Relaxed structures: Ni3In7 with Sn on 6 of 14 In sites

The cell and atoms relaxed within their starting symmetry. The learned potential PET-MAD chose the sites of any additives.

The crystal (In8Ni6Sn6), relaxed in r2SCAN:
{"group": "Fmm2", "cell": {"a": 12.941, "b": 13.166, "c": 9.23}, "sites": [["In", "8b", 0.25, 0.25, 0.2481], ["In", "8d", 0.1629, 0, 0.1613], ["In", "16e", 0.1262, 0.1239, 0.4996], ["Ni", "4a", 0, 0, 0.3508], ["Ni", "4a", 0, 0, 0.659], ["Ni", "16e", 0.1711, 0.175, 0.9981], ["Sn", "8c", 0, 0.1596, 0.1644], ["Sn", "8c", 0, 0.1633, 0.8352], ["Sn", "8d", 0.1647, 0, 0.8407]]}
